Relaxed structures from a DFT study of these cases:
- Al on Ga's site near the interface of amorphous SiO2 on amorphous InGaZnO4 (model 2)
- Al on Ga's site with added H near the interface of amorphous SiO2 on amorphous InGaZnO4 (model 2)

They can include metastable forms and reference structures, such as a clean host or a free molecule. Learned potentials proposed many of the starting structures, and made any amorphous part.

A periodic cell (AlGa19In20O150Si35Zn20, charge +1, net moment 1 μB), relaxed in r2SCAN:
245
Lattice="11 0 0 0 11 0 0 0 26.7144" pbc="T T T"
In 8.356 5.744 0.06
In 0.006 9.044 0.104
Zn 9.005 1.196 0.244
O 6.969 1.439 0.169
O 3.52 9.074 0.167
O 7.23 3.932 0.542
Zn 10.714 3.533 0.622
O 6.698 6.893 0.752
O 6.795 9.472 0.922
Zn 5.871 0.147 0.955
Ga 2.547 10.534 1.128
O 9.722 10.591 1.066
Zn 2.663 7.575 1.246
O 9.75 7.873 1.358
Zn 2.335 2.568 1.712
O 3.944 6.24 1.69
O 4.23 0.058 1.823
O 9.532 2.42 1.804
O 1.443 9.196 1.837
O 1.001 4.086 2.027
O 9.06 5.349 2.084
O 1.619 0.865 2.193
In 8.452 9.223 2.308
Zn 10.696 6.558 2.361
Zn 10.568 0.751 2.485
In 7.885 3.447 2.593
In 5.707 6.65 2.593
O 1.48 6.848 2.943
O 3.493 3.325 2.985
In 2.818 5.254 3.189
O 6.593 2.034 3.409
O 7.452 7.645 3.466
Ga 4.585 10.265 3.486
O 9.006 10.847 3.545
O 6.747 5.072 3.646
Ga 1.621 8.595 3.653
O 3.534 8.769 3.72
In 0.057 3.613 3.813
Ga 8.484 5.988 3.839
O 6.405 10.214 3.772
Zn 4.789 2.412 4.023
O 0.129 1.623 4.243
Zn 1.918 0.853 4.317
O 9.135 4.06 4.406
O 4.429 6.256 4.412
O 10.062 6.727 4.431
O 3.877 0.624 4.52
Ga 7.291 0.721 4.515
O 0.887 10.019 4.636
O 1.526 4.658 5.079
Zn 6.902 8.669 5.138
Zn 10.044 0 5.202
Ga 5.72 5.145 5.332
Ga 3.724 7.719 5.451
O 1.796 7.788 5.546
O 4.557 3.647 5.61
O 8.652 1.313 5.676
O 5.048 9.022 5.957
O 8.41 9.552 6.022
Ga 2.75 3.637 6.131
In 0.235 6.335 6.137
O 6.642 6.741 6.113
O 2.307 1.825 6.225
O 6.202 0.981 6.253
In 9.028 3.27 6.423
O 7.032 4.229 6.405
In 4.333 0.062 6.53
Ga 1.105 9.47 6.476
O 10.983 10.979 6.922
O 3.978 6.673 7.019
O 9.534 5.32 7.123
Zn 6.118 2.736 7.316
Ga 7.724 5.809 7.319
O 2.7 9.903 7.267
Zn 7.862 0.435 7.359
Ga 0.875 1.508 7.406
O 10.876 3.041 7.422
O 10.88 8.323 7.441
Zn 5.562 7.739 7.5
Ga 9.06 8.844 7.568
O 2.799 4.114 7.896
O 8.016 2.308 8.134
O 1.071 6.091 8.179
O 8.191 7.421 8.335
Ga 2.982 5.96 8.368
O 4.434 0.673 8.577
Zn 0.035 4.494 8.725
O 8.369 10.136 8.751
Zn 3.345 2.515 8.866
O 5.415 8.79 9.018
O 1.673 1.426 9.059
O 5.407 3.162 9.057
O 7.122 5.297 9.055
Ga 0.659 7.806 9.23
In 3.533 9.742 9.183
O 2.579 7.737 9.533
Ga 8.599 2.694 9.825
O 4.226 5.755 9.78
Ga 8.689 6.178 9.799
Al 5.669 4.711 9.891
O 0.482 9.566 10.023
Zn 9.806 10.568 10.037
O 9.971 1.502 10.102
O 9.454 4.389 10.144
O 10.313 7.056 10.215
In 6.994 8.943 10.317
In 5.291 1.395 10.437
Ga 0.698 1.978 10.497
O 3.635 2.603 10.842
O 1.018 3.817 10.777
O 7.36 2.126 11.1
Ga 3.702 7.075 11.111
O 3.46 10.596 11.056
O 7.87 7.127 11.165
O 6.059 10.638 11.289
O 8.697 9.738 11.512
Ga 2.713 3.912 11.636
O 5.963 4.746 11.636
In 1.543 10.108 11.733
O 5.305 7.879 11.834
Zn 10.556 4.667 11.906
O 0.883 1.099 12.083
O 2.999 5.672 12.204
In 9.645 7.942 12.237
O 2.703 8.255 12.263
In 7.57 0.368 12.481
Zn 6.924 3.403 12.636
O 10.778 6.3 12.825
In 6.678 6.399 12.751
In 4.37 9.646 12.755
Zn 1.459 7.047 13.16
O 0.289 9.061 13.282
O 2.547 3.421 13.403
O 6.141 1.879 13.467
O 8.066 4.744 13.514
O 10.322 3.474 13.59
O 8.976 0.735 13.832
O 8.156 7.574 13.811
O 2.428 10.484 13.785
In 0.919 2.097 13.882
O 5.632 10.506 14.139
In 3.435 5.063 14.258
O 5.256 6.206 14.371
Si 1.12 9.852 14.473
Si 9.16 4.11 14.566
Si 5.595 1.017 14.74
O 0.152 0.07 14.982
O 2.15 6.499 15.063
Si 9.507 10.99 15.132
O 4.128 1.518 15.222
Si 8.152 8.107 15.339
O 8.943 9.502 15.307
O 8.29 3.037 15.416
O 4.01 8.231 15.57
O 1.62 2.47 15.721
O 9.837 5.032 15.738
Si 5.28 7.225 15.672
O 1.417 8.909 15.74
O 6.58 8.14 15.762
O 6.583 1.171 16.028
Si 2.509 7.764 16.035
Si 3.142 2.401 16.134
O 3.861 3.972 16.143
O 9.172 0.793 16.483
Si 7.973 1.871 16.484
O 8.851 7.248 16.495
O 5.07 6.213 16.919
Si 9.378 5.844 17.072
Si 4.633 4.74 17.415
O 2.551 7.519 17.614
O 3.15 1.942 17.669
O 5.9 3.888 17.851
O 8.209 5.077 17.886
O 7.964 2.432 17.996
O 10.531 6.17 18.16
O 0.734 0.78 18.42
Si 7.383 3.841 18.51
O 3.621 4.837 18.642
Si 2.008 1.766 18.795
Si 2.564 7.922 19.184
O 1.39 3.183 19.267
O 9.852 9.777 19.281
O 2.976 9.459 19.448
Si 10.845 0.052 19.58
Si 10.842 6.548 19.715
O 1.115 7.535 19.758
O 2.884 1.079 19.976
O 3.634 7.047 20.002
O 7.356 3.878 20.12
Si 3.788 5.457 20.141
O 9.919 1.136 20.376
O 0.121 5.15 20.508
O 9.682 7.424 20.456
Si 2.551 10.6 20.529
Si 9.285 8.988 20.629
O 0.953 10.506 20.643
Si 1.254 3.994 20.662
O 5.25 5.251 20.721
O 2.652 4.74 21.03
O 7.694 9.046 21
Si 6.491 4.468 21.362
Si 9.393 0.591 21.819
O 0.985 2.876 21.802
O 7.771 0.539 21.934
O 9.818 9.977 21.865
O 3.188 10.466 21.981
O 7.355 5.502 22.227
O 5.873 3.278 22.265
O 5.647 9.881 22.347
Si 7.237 10.013 22.251
O 10.04 1.521 22.967
Si 4.389 10.621 23.024
Si 0.462 2.273 23.196
O 4.848 1.127 23.369
O 9.611 4.976 23.409
O 8.849 7.403 23.404
Si 8.259 5.883 23.508
Si 5.294 2.648 23.613
O 7.828 9.721 23.747
O 1.38 1.223 24.051
O 3.943 3.384 24.196
O 0.478 3.488 24.253
O 0.922 6.026 24.303
Si 8.866 8.668 24.415
O 3.884 9.942 24.396
Si 10.769 4.901 24.506
O 6.442 2.81 24.763
O 3.2 7.372 24.831
O 7.522 5.627 24.897
O 10.282 9.22 24.903
Si 2.041 6.393 25.412
Si 3.992 8.682 25.387
O 5.574 8.335 25.473
Si 1.192 1.279 25.672
Si 3.45 3.54 25.725
O 8.162 8.153 25.819
O 2.739 4.976 25.933
O 10.214 4.918 26.056
O 10.771 1.84 26.218
O 2.365 2.378 26.275
O 1.514 10.825 26.303
Si 6.347 2.897 26.379
O 1.288 7.166 26.621
Si 6.733 8.24 26.561
O 4.745 3.182 26.684

A periodic cell (AlGa19In20O150Si35Zn20, charge +2), relaxed in r2SCAN:
245
Lattice="11 0 0 0 11 0 0 0 26.7144" pbc="T T T"
In 8.348 5.737 0.039
In 0.005 9.061 0.097
Zn 9.013 1.197 0.231
O 6.98 1.446 0.175
O 3.53 9.063 0.182
O 7.233 3.935 0.543
Zn 10.726 3.543 0.608
O 6.703 6.892 0.756
Zn 5.875 0.144 0.933
O 6.806 9.475 0.921
Ga 2.561 10.537 1.127
O 9.74 10.604 1.07
Zn 2.654 7.587 1.255
O 9.761 7.91 1.383
Zn 2.346 2.564 1.696
O 3.935 6.249 1.689
O 4.239 0.068 1.819
O 9.544 2.437 1.81
O 1.45 9.206 1.842
O 1.019 4.086 2.022
O 9.073 5.366 2.075
O 1.635 0.864 2.219
In 8.449 9.249 2.319
Zn 10.697 6.574 2.352
Zn 10.55 0.761 2.484
In 7.88 3.452 2.585
In 5.708 6.655 2.588
O 1.484 6.863 2.93
O 3.495 3.312 2.986
In 2.814 5.246 3.177
O 6.603 2.035 3.419
O 7.453 7.649 3.469
Ga 4.585 10.267 3.478
O 6.748 5.076 3.637
O 8.976 10.867 3.568
Ga 1.621 8.61 3.661
O 3.533 8.771 3.72
In 0.043 3.623 3.791
Ga 8.486 5.998 3.827
O 6.398 10.205 3.776
Zn 4.798 2.4 4.023
O 0.123 1.63 4.234
Zn 1.922 0.875 4.328
O 9.13 4.069 4.401
O 4.425 6.25 4.406
O 10.069 6.731 4.425
O 3.877 0.619 4.528
Ga 7.327 0.705 4.49
O 0.889 10.034 4.646
O 1.524 4.667 5.061
Zn 6.902 8.665 5.14
Zn 10.057 0.012 5.199
Ga 5.723 5.144 5.323
Ga 3.72 7.711 5.444
O 1.791 7.795 5.543
O 4.56 3.641 5.608
O 8.662 1.319 5.7
O 5.046 9.009 5.958
Ga 2.748 3.649 6.111
In 0.229 6.34 6.137
O 6.636 6.739 6.117
O 8.388 9.555 6.051
O 6.213 0.976 6.245
O 2.275 1.844 6.191
In 9.021 3.282 6.42
O 7.029 4.229 6.404
In 4.362 0.031 6.529
Ga 1.105 9.476 6.485
O 10.983 10.985 6.931
O 3.969 6.668 7.016
O 9.527 5.326 7.122
Zn 6.113 2.725 7.291
Ga 7.717 5.809 7.323
O 2.701 9.914 7.27
Zn 7.871 0.418 7.353
Ga 0.866 1.521 7.398
O 10.854 3.042 7.437
O 10.878 8.325 7.448
Zn 5.553 7.732 7.502
Ga 9.055 8.839 7.584
O 2.792 4.109 7.883
O 7.98 2.305 8.14
O 1.066 6.087 8.178
Ga 2.973 5.96 8.366
O 8.187 7.414 8.352
O 4.438 0.679 8.576
Zn 0.026 4.498 8.731
O 8.367 10.133 8.767
Zn 3.368 2.522 8.852
O 1.693 1.457 9.043
O 5.382 3.166 9.031
O 5.411 8.796 9.012
O 7.113 5.286 9.056
Ga 0.659 7.808 9.235
In 3.527 9.737 9.187
O 2.576 7.735 9.529
Ga 8.589 2.683 9.828
O 4.211 5.745 9.781
Ga 8.681 6.167 9.81
Al 5.659 4.713 9.895
O 0.483 9.57 10.025
O 9.976 1.502 10.078
O 9.445 4.38 10.149
Zn 9.801 10.567 10.052
O 10.31 7.054 10.218
In 6.991 8.932 10.32
In 5.289 1.364 10.45
Ga 0.699 1.983 10.484
O 3.662 2.632 10.823
O 1.019 3.82 10.765
O 7.342 2.11 11.092
Ga 3.703 7.071 11.114
O 3.465 10.607 11.056
O 7.87 7.121 11.172
O 6.057 10.616 11.299
O 8.694 9.736 11.521
Ga 2.709 3.927 11.629
O 5.958 4.739 11.633
In 1.545 10.11 11.737
O 5.305 7.871 11.83
Zn 10.542 4.637 11.911
O 0.889 1.104 12.067
O 2.994 5.677 12.212
In 9.637 7.952 12.247
O 2.706 8.262 12.252
In 7.55 0.351 12.51
Zn 6.919 3.394 12.635
O 10.806 6.303 12.77
In 6.679 6.388 12.759
In 4.373 9.637 12.765
Zn 1.472 7.058 13.179
O 0.301 9.04 13.287
O 2.562 3.405 13.385
O 6.127 1.878 13.463
O 8.078 4.733 13.49
O 10.335 3.48 13.591
O 8.992 0.747 13.813
O 8.173 7.55 13.815
O 2.428 10.483 13.777
In 0.924 2.087 13.877
O 5.645 10.507 14.133
In 3.435 5.047 14.27
O 5.256 6.194 14.367
Si 1.125 9.848 14.476
Si 9.16 4.109 14.564
Si 5.591 1.018 14.746
O 0.154 0.07 14.968
O 2.15 6.502 15.056
Si 9.508 10.996 15.12
O 4.121 1.506 15.225
Si 8.159 8.105 15.339
O 8.933 9.509 15.271
O 8.291 3.032 15.404
O 4.015 8.224 15.558
O 1.623 2.487 15.706
O 9.826 5.046 15.725
Si 5.284 7.215 15.67
O 6.585 8.129 15.748
O 1.426 8.911 15.743
O 6.585 1.175 16.025
Si 2.516 7.764 16.04
Si 3.14 2.396 16.141
O 3.862 3.964 16.145
O 9.173 0.792 16.472
Si 7.976 1.873 16.483
O 8.869 7.268 16.501
O 5.071 6.204 16.914
Si 9.374 5.851 17.073
Si 4.633 4.735 17.421
O 2.564 7.519 17.615
O 3.133 1.931 17.669
O 5.896 3.877 17.855
O 8.191 5.085 17.866
O 7.975 2.44 17.989
O 10.525 6.157 18.165
O 0.724 0.775 18.428
Si 7.383 3.844 18.507
O 3.613 4.838 18.639
Si 1.997 1.76 18.805
Si 2.564 7.92 19.19
O 1.385 3.179 19.271
O 9.842 9.775 19.29
O 2.977 9.456 19.458
Si 10.838 0.046 19.591
Si 10.838 6.546 19.718
O 1.107 7.537 19.746
O 2.877 1.075 19.984
O 3.627 7.041 20.01
O 7.365 3.879 20.116
Si 3.784 5.451 20.143
O 9.915 1.131 20.391
O 0.124 5.152 20.514
O 9.678 7.42 20.459
Si 2.546 10.595 20.539
Si 9.278 8.983 20.637
Si 1.253 3.992 20.665
O 5.253 5.244 20.707
O 0.949 10.498 20.65
O 2.655 4.729 21.034
O 7.688 9.04 21.013
Si 6.493 4.467 21.354
Si 9.391 0.584 21.833
O 0.98 2.875 21.808
O 9.813 9.969 21.877
O 7.769 0.535 21.953
O 3.18 10.466 21.994
O 7.357 5.505 22.214
O 5.878 3.281 22.264
Si 7.231 10.009 22.261
O 5.641 9.881 22.362
O 10.042 1.512 22.983
Si 4.384 10.624 23.033
Si 0.461 2.271 23.199
O 4.84 1.131 23.378
O 9.611 4.971 23.407
O 8.857 7.397 23.407
Si 8.259 5.879 23.495
Si 5.295 2.651 23.61
O 7.818 9.709 23.76
O 1.387 1.226 24.057
O 3.948 3.394 24.2
O 0.478 3.486 24.261
O 0.922 6.028 24.307
Si 8.868 8.663 24.413
O 3.884 9.949 24.414
Si 10.771 4.901 24.501
O 6.444 2.809 24.764
O 3.202 7.373 24.843
O 7.511 5.621 24.882
O 10.284 9.224 24.899
Si 2.039 6.395 25.417
Si 3.999 8.68 25.391
O 5.581 8.338 25.48
Si 1.202 1.285 25.674
Si 3.457 3.549 25.726
O 8.176 8.137 25.826
O 2.736 4.979 25.945
O 10.212 4.925 26.054
O 10.782 1.844 26.231
O 2.373 2.382 26.285
O 1.524 10.833 26.314
Si 6.349 2.899 26.376
O 1.285 7.173 26.627
Si 6.744 8.239 26.562
O 4.75 3.189 26.69

A periodic cell (AlGa19In20O150Si35Zn20, charge -1, net moment 1 μB), relaxed in r2SCAN:
245
Lattice="11 0 0 0 11 0 0 0 26.7144" pbc="T T T"
O 6.983 1.452 0.136
In 8.409 5.807 0.114
In 10.991 9.027 0.067
O 3.51 9.052 0.145
Zn 9.021 1.148 0.233
O 7.246 3.961 0.526
Zn 10.715 3.51 0.629
O 6.704 6.928 0.74
O 6.8 9.507 0.908
O 9.744 10.534 0.988
Zn 5.917 0.211 1.053
Ga 2.538 10.522 1.11
Zn 2.653 7.562 1.251
O 9.716 7.781 1.268
O 3.952 6.242 1.685
O 4.222 0.044 1.8
O 9.514 2.395 1.77
Zn 2.338 2.55 1.752
O 1.43 9.174 1.809
O 1.005 4.063 2.024
O 9.066 5.321 2.106
O 1.612 0.846 2.153
In 8.489 9.22 2.271
Zn 10.687 6.558 2.381
Zn 10.549 0.732 2.455
In 7.883 3.436 2.587
In 5.71 6.668 2.597
O 3.559 3.339 2.933
O 1.479 6.836 2.939
In 2.837 5.245 3.196
O 6.587 1.978 3.326
O 7.465 7.641 3.455
Ga 4.55 10.259 3.474
O 8.931 10.819 3.535
O 6.733 5.064 3.645
Ga 1.617 8.591 3.645
O 3.523 8.751 3.697
In 0.057 3.627 3.831
O 6.354 10.191 3.757
Ga 8.473 5.977 3.856
Zn 4.811 2.397 4.019
O 0.146 1.641 4.242
Zn 1.902 0.832 4.277
Ga 7.35 0.671 4.428
O 9.12 4.069 4.409
O 4.428 6.261 4.419
O 10.055 6.739 4.428
O 3.846 0.633 4.487
O 0.905 10.019 4.619
O 1.551 4.65 5.083
Zn 6.875 8.681 5.117
Zn 10.072 0.096 5.155
Ga 5.716 5.143 5.337
Ga 3.71 7.717 5.457
O 1.789 7.789 5.546
O 8.617 1.349 5.646
O 4.557 3.64 5.593
O 5.015 9.023 5.96
Ga 2.761 3.616 6.141
In 0.242 6.335 6.127
O 6.644 6.741 6.122
O 8.299 9.577 6.098
O 6.16 0.988 6.237
O 2.345 1.799 6.279
In 9.009 3.252 6.421
O 7.017 4.231 6.432
In 4.289 0.094 6.512
Ga 1.083 9.483 6.468
O 10.97 10.969 6.935
O 3.975 6.67 7.032
O 9.53 5.311 7.149
Zn 7.835 0.391 7.284
Zn 6.12 2.701 7.317
Ga 7.712 5.803 7.338
O 2.682 9.901 7.271
Ga 0.875 1.484 7.417
O 10.87 3.018 7.418
O 10.866 8.314 7.444
Zn 5.557 7.759 7.489
Ga 9.049 8.846 7.573
O 2.811 4.104 7.906
O 8.02 2.271 8.139
O 1.074 6.09 8.191
Ga 2.986 5.942 8.375
O 8.195 7.419 8.366
O 4.427 0.661 8.59
Zn 10.976 4.514 8.658
O 8.371 10.137 8.781
Zn 3.341 2.498 8.874
O 5.412 8.758 9.049
O 1.659 1.422 9.086
O 5.42 3.147 9.069
O 7.125 5.294 9.086
Ga 0.665 7.797 9.226
In 3.536 9.732 9.172
O 2.588 7.726 9.553
Ga 8.603 2.691 9.811
O 4.221 5.731 9.801
Ga 8.696 6.178 9.812
Al 5.668 4.694 9.902
O 0.505 9.555 10.033
Zn 9.847 10.571 10.003
O 9.965 1.504 10.162
O 9.464 4.387 10.15
O 10.33 7.048 10.242
In 7.048 8.963 10.273
In 5.296 1.371 10.428
Ga 0.697 1.989 10.519
O 1.032 3.808 10.846
O 3.648 2.592 10.862
O 7.372 2.138 11.11
Ga 3.705 7.079 11.107
O 3.484 10.593 11.06
O 7.887 7.14 11.182
O 6.095 10.624 11.317
O 8.749 9.748 11.522
Ga 2.738 3.907 11.651
O 5.955 4.744 11.659
In 1.567 10.108 11.74
Zn 10.573 4.686 11.897
O 5.301 7.854 11.862
O 0.892 1.092 12.104
O 2.996 5.679 12.218
In 9.665 7.947 12.236
O 2.712 8.262 12.281
In 7.653 0.396 12.43
Zn 6.917 3.396 12.639
In 6.686 6.408 12.748
In 4.417 9.65 12.732
O 10.777 6.297 12.865
Zn 1.463 7.053 13.151
O 0.305 9.061 13.315
O 2.596 3.422 13.433
O 6.193 1.848 13.487
O 8.06 4.734 13.545
O 10.331 3.467 13.609
O 8.168 7.577 13.832
O 2.442 10.5 13.806
O 8.976 0.729 13.877
In 0.951 2.11 13.88
In 3.464 5.092 14.247
O 5.602 10.478 14.197
O 5.288 6.217 14.405
Si 1.141 9.861 14.489
Si 9.168 4.1 14.574
Si 5.62 0.996 14.749
O 0.169 0.069 15.018
O 2.167 6.505 15.083
O 4.163 1.546 15.226
Si 9.529 10.983 15.162
Si 8.17 8.106 15.355
O 8.974 9.493 15.355
O 8.307 3.035 15.452
O 4.032 8.234 15.616
O 1.639 2.475 15.734
Si 5.306 7.236 15.699
O 9.853 5.021 15.75
O 6.604 8.153 15.803
O 1.444 8.924 15.768
Si 2.525 7.769 16.048
O 6.597 1.155 16.053
Si 3.168 2.422 16.124
O 3.883 3.994 16.152
O 9.188 0.785 16.517
Si 7.985 1.858 16.5
O 8.857 7.235 16.516
O 5.107 6.225 16.955
Si 9.398 5.834 17.077
Si 4.655 4.75 17.422
O 2.558 7.511 17.632
O 3.181 1.961 17.663
O 5.917 3.896 17.871
O 8.245 5.063 17.915
O 7.966 2.418 18.017
O 10.561 6.168 18.157
O 0.76 0.785 18.397
Si 7.401 3.833 18.525
O 3.636 4.843 18.648
Si 2.029 1.778 18.773
Si 2.579 7.92 19.195
O 9.879 9.775 19.249
O 1.403 3.189 19.252
O 2.998 9.457 19.456
Si 10.865 0.056 19.552
Si 10.858 6.549 19.711
O 1.129 7.539 19.776
O 2.902 1.087 19.956
O 3.644 7.046 20.021
O 7.371 3.875 20.136
Si 3.801 5.454 20.147
O 9.933 1.141 20.336
O 9.689 7.428 20.432
O 0.134 5.15 20.504
Si 2.568 10.614 20.52
Si 9.296 8.995 20.597
O 0.97 10.517 20.622
Si 1.265 3.989 20.655
O 5.263 5.247 20.725
O 2.662 4.733 21.029
O 7.703 9.059 20.955
Si 6.492 4.448 21.376
Si 9.398 0.6 21.779
O 0.991 2.86 21.779
O 9.829 9.989 21.823
O 7.775 0.55 21.868
O 3.206 10.5 21.969
O 5.857 3.241 22.238
Si 7.247 10.026 22.213
O 7.336 5.466 22.269
O 5.656 9.883 22.309
O 10.037 1.528 22.93
Si 4.408 10.614 23.022
Si 0.463 2.269 23.182
O 4.89 1.104 23.396
O 9.623 5.01 23.404
O 8.79 7.422 23.357
Si 8.257 5.891 23.532
Si 5.31 2.639 23.618
O 7.857 9.761 23.697
O 1.38 1.218 24.023
O 3.952 3.369 24.177
O 0.472 3.492 24.217
O 0.943 6.013 24.28
Si 8.867 8.68 24.382
O 3.879 9.911 24.362
Si 10.777 4.905 24.507
O 6.47 2.845 24.741
O 3.222 7.352 24.801
O 10.315 9.162 24.829
O 7.565 5.654 24.939
Si 2.059 6.381 25.396
Si 3.995 8.666 25.379
O 5.581 8.345 25.452
Si 1.208 1.27 25.657
Si 3.464 3.526 25.715
O 8.149 8.216 25.784
O 2.757 4.964 25.907
O 10.233 4.911 26.052
O 10.785 1.836 26.183
O 2.382 2.366 26.239
O 1.538 10.811 26.257
Si 6.378 2.918 26.368
O 1.304 7.155 26.592
Si 6.733 8.278 26.555
O 4.769 3.183 26.654

A periodic cell (AlGa19In20O150Si35Zn20), relaxed in r2SCAN:
245
Lattice="11 0 0 0 11 0 0 0 26.7144" pbc="T T T"
In 8.387 5.787 0.102
In 10.984 9.039 0.081
Zn 9.016 1.164 0.248
O 6.976 1.452 0.165
O 3.512 9.061 0.163
O 7.239 3.954 0.543
Zn 10.716 3.522 0.631
O 6.697 6.913 0.754
O 6.791 9.491 0.919
Zn 5.89 0.181 1.007
O 9.736 10.551 1.006
Ga 2.535 10.527 1.122
Zn 2.652 7.57 1.253
O 9.722 7.816 1.31
Zn 2.343 2.556 1.742
O 3.946 6.247 1.7
O 4.22 0.053 1.811
O 9.525 2.414 1.8
O 1.431 9.181 1.827
O 1.006 4.078 2.034
O 9.063 5.334 2.109
O 1.615 0.855 2.173
In 8.48 9.238 2.282
Zn 10.69 6.565 2.375
Zn 10.553 0.735 2.462
In 7.88 3.444 2.598
In 5.708 6.666 2.604
O 3.526 3.335 2.973
O 1.474 6.84 2.956
In 2.825 5.25 3.2
O 6.588 2.007 3.371
O 7.456 7.649 3.467
Ga 4.551 10.269 3.482
O 8.925 10.828 3.552
O 6.737 5.073 3.656
Ga 1.617 8.596 3.653
O 3.523 8.76 3.716
In 0.044 3.617 3.815
O 6.353 10.2 3.774
Ga 8.474 5.99 3.853
Zn 4.805 2.405 4.037
Zn 1.904 0.84 4.282
O 0.145 1.644 4.261
Ga 7.349 0.68 4.443
O 9.127 4.076 4.419
O 4.424 6.264 4.424
O 10.052 6.741 4.442
O 3.847 0.636 4.504
O 0.908 10.021 4.631
O 1.524 4.65 5.092
Zn 6.872 8.689 5.127
Zn 10.07 0.099 5.165
Ga 5.712 5.148 5.344
Ga 3.707 7.722 5.463
O 4.545 3.654 5.608
O 1.783 7.787 5.559
O 8.617 1.352 5.664
O 5.014 9.024 5.974
Ga 2.746 3.626 6.147
In 0.233 6.34 6.136
O 6.638 6.742 6.127
O 8.296 9.581 6.108
O 6.157 0.991 6.253
O 2.34 1.808 6.286
In 9.008 3.256 6.429
O 7.017 4.232 6.43
In 4.291 0.091 6.524
Ga 1.08 9.486 6.476
O 10.968 10.971 6.942
O 3.97 6.671 7.034
O 9.53 5.314 7.143
Zn 7.836 0.396 7.299
Zn 6.12 2.708 7.319
Ga 7.712 5.806 7.335
O 2.68 9.902 7.278
Ga 0.869 1.488 7.422
O 10.865 3.023 7.428
O 10.858 8.319 7.448
Zn 5.555 7.754 7.495
Ga 9.041 8.85 7.584
O 2.795 4.113 7.911
O 8.013 2.277 8.149
O 1.062 6.092 8.186
Ga 2.975 5.952 8.377
O 8.192 7.415 8.361
O 4.422 0.661 8.598
Zn 10.984 4.509 8.68
O 8.357 10.134 8.793
Zn 3.33 2.505 8.875
O 1.656 1.422 9.088
O 5.407 3.156 9.063
O 7.119 5.293 9.079
O 5.404 8.756 9.05
Ga 0.649 7.801 9.229
In 3.533 9.733 9.179
O 2.571 7.73 9.548
Ga 8.594 2.687 9.823
O 4.214 5.743 9.799
Ga 8.685 6.177 9.813
Al 5.661 4.702 9.899
O 0.474 9.554 10.04
Zn 9.815 10.574 10.033
O 9.96 1.504 10.158
O 9.455 4.385 10.151
O 10.318 7.044 10.238
In 7.023 8.961 10.293
In 5.298 1.39 10.424
Ga 0.691 1.984 10.521
O 1.023 3.809 10.831
O 3.643 2.594 10.859
O 7.358 2.131 11.114
Ga 3.695 7.073 11.116
O 3.459 10.579 11.063
O 7.871 7.137 11.178
O 6.066 10.634 11.3
O 8.712 9.743 11.535
O 5.954 4.746 11.65
Ga 2.726 3.901 11.655
In 1.545 10.101 11.741
Zn 10.562 4.677 11.905
O 5.291 7.865 11.861
O 0.888 1.092 12.105
O 2.994 5.669 12.22
In 9.647 7.944 12.243
O 2.695 8.249 12.278
In 7.592 0.378 12.468
Zn 6.916 3.401 12.642
In 4.382 9.644 12.748
In 6.674 6.405 12.752
O 10.767 6.297 12.854
Zn 1.453 7.041 13.162
O 0.288 9.06 13.3
O 2.574 3.413 13.43
O 6.158 1.871 13.485
O 8.059 4.738 13.533
O 10.323 3.47 13.605
O 8.154 7.571 13.827
O 2.432 10.481 13.8
O 8.966 0.729 13.86
In 0.929 2.102 13.889
O 5.618 10.495 14.16
In 3.445 5.074 14.261
O 5.267 6.207 14.393
Si 1.124 9.852 14.484
Si 9.159 4.104 14.575
Si 5.601 1.008 14.749
O 0.154 0.067 15
O 2.151 6.496 15.08
O 4.137 1.523 15.233
Si 9.511 10.983 15.15
O 8.955 9.492 15.335
O 8.296 3.034 15.44
Si 8.152 8.104 15.352
O 4.012 8.23 15.591
O 1.623 2.469 15.735
O 9.839 5.027 15.748
Si 5.286 7.229 15.688
O 6.582 8.149 15.782
O 1.419 8.91 15.756
O 6.585 1.16 16.043
Si 2.509 7.763 16.046
Si 3.15 2.408 16.136
O 3.869 3.979 16.152
O 9.174 0.785 16.504
Si 7.974 1.862 16.497
O 8.838 7.237 16.513
O 5.081 6.218 16.94
Si 9.383 5.837 17.081
Si 4.64 4.744 17.424
O 2.552 7.517 17.627
O 3.161 1.953 17.674
O 5.907 3.893 17.864
O 8.228 5.063 17.911
O 7.958 2.42 18.012
O 10.543 6.173 18.161
O 0.744 0.782 18.414
Si 7.388 3.832 18.525
O 3.624 4.838 18.649
Si 2.014 1.772 18.792
Si 2.57 7.921 19.195
O 1.392 3.186 19.267
O 9.861 9.778 19.268
O 2.986 9.458 19.457
Si 10.851 0.054 19.572
Si 10.846 6.55 19.716
O 1.12 7.536 19.771
O 2.889 1.083 19.973
O 3.639 7.045 20.013
O 7.357 3.869 20.135
Si 3.79 5.453 20.149
O 9.925 1.14 20.363
O 9.682 7.428 20.445
O 0.121 5.151 20.508
Si 2.557 10.605 20.531
Si 9.286 8.993 20.617
O 0.959 10.508 20.636
Si 1.253 3.993 20.665
O 5.252 5.243 20.727
O 2.65 4.739 21.034
O 7.694 9.056 20.981
Si 6.484 4.449 21.377
Si 9.393 0.596 21.806
O 0.982 2.871 21.798
O 9.821 9.984 21.847
O 7.771 0.547 21.905
O 3.195 10.482 21.981
Si 7.24 10.022 22.238
O 5.854 3.251 22.256
O 7.336 5.471 22.261
O 5.649 9.885 22.335
O 10.037 1.524 22.956
Si 4.394 10.616 23.032
Si 0.459 2.273 23.198
O 4.862 1.113 23.398
O 9.612 4.995 23.416
O 8.797 7.41 23.377
Si 8.248 5.882 23.531
Si 5.297 2.642 23.627
O 7.843 9.744 23.726
O 1.38 1.226 24.045
O 3.945 3.379 24.197
O 0.469 3.492 24.243
O 0.93 6.019 24.298
Si 8.863 8.669 24.398
O 3.876 9.922 24.384
Si 10.769 4.905 24.516
O 6.454 2.829 24.761
O 3.207 7.359 24.823
O 7.543 5.637 24.934
O 10.304 9.166 24.853
Si 2.046 6.387 25.412
Si 3.99 8.671 25.39
O 5.573 8.337 25.467
Si 1.201 1.277 25.673
Si 3.457 3.536 25.731
O 8.151 8.186 25.804
O 2.744 4.971 25.931
O 10.222 4.917 26.064
O 10.781 1.843 26.21
O 2.376 2.373 26.268
O 1.528 10.818 26.279
Si 6.364 2.914 26.383
O 1.291 7.159 26.615
Si 6.729 8.26 26.563
O 4.758 3.189 26.679
